Relaxed crystal structures

NiPd7 (Fm-3m), relaxed in r2SCAN:
{"group": "Fm-3m", "cell": {"a": 7.747}, "sites": [["Ni", "4a", 0, 0, 0], ["Pd", "4b", 0.5, 0.5, 0.5], ["Pd", "24d", 0, 0.25, 0.25]]}

ScCoNiSn (F-43m), relaxed in r2SCAN:
{"group": "F-43m", "cell": {"a": 6.241}, "sites": [["Sc", "4a", 0, 0, 0], ["Co", "4c", 0.25, 0.25, 0.25], ["Ni", "4d", 0.75, 0.75, 0.75], ["Sn", "4b", 0.5, 0.5, 0.5]]}

ScCo2Ni2InSn2 (P-4m2), relaxed in r2SCAN:
{"group": "P-4m2", "cell": {"a": 4.403, "c": 6.329}, "sites": [["Sc", "1a", 0, 0, 0], ["In", "1c", 0.5, 0.5, 0.5], ["Sn", "1b", 0.5, 0.5, 0], ["Sn", "1d", 0, 0, 0.5], ["Co", "2g", 0, 0.5, 0.2519], ["Ni", "2g", 0, 0.5, 0.7489]]}

VNi4Ge (C2/m), relaxed in r2SCAN:
{"group": "C2/m", "cell": {"a": 4.247, "b": 7.696, "c": 4.247, "beta": 103.82}, "sites": [["V", "2a", 0, 0, 0], ["Ni", "4g", 0, 0.3344, 0], ["Ni", "4h", 0, 0.1637, 0.5], ["Ge", "2d", 0, 0.5, 0.5]]}

Zr5Co4Ni (P4/mmm), relaxed in r2SCAN:
{"group": "P4/mmm", "cell": {"a": 3.208, "c": 16.021}, "sites": [["Zr", "1a", 0, 0, 0], ["Zr", "2g", 0, 0, 0.1999], ["Zr", "2g", 0, 0, 0.4003], ["Co", "2h", 0.5, 0.5, 0.0998], ["Co", "2h", 0.5, 0.5, 0.3006], ["Ni", "1d", 0.5, 0.5, 0.5]]}

Zr4Co3Ni (Im-3m), relaxed in r2SCAN:
{"group": "Im-3m", "cell": {"a": 6.412}, "sites": [["Ni", "2a", 0, 0, 0], ["Co", "6b", 0, 0.5, 0.5], ["Zr", "8c", 0.25, 0.25, 0.25]]}
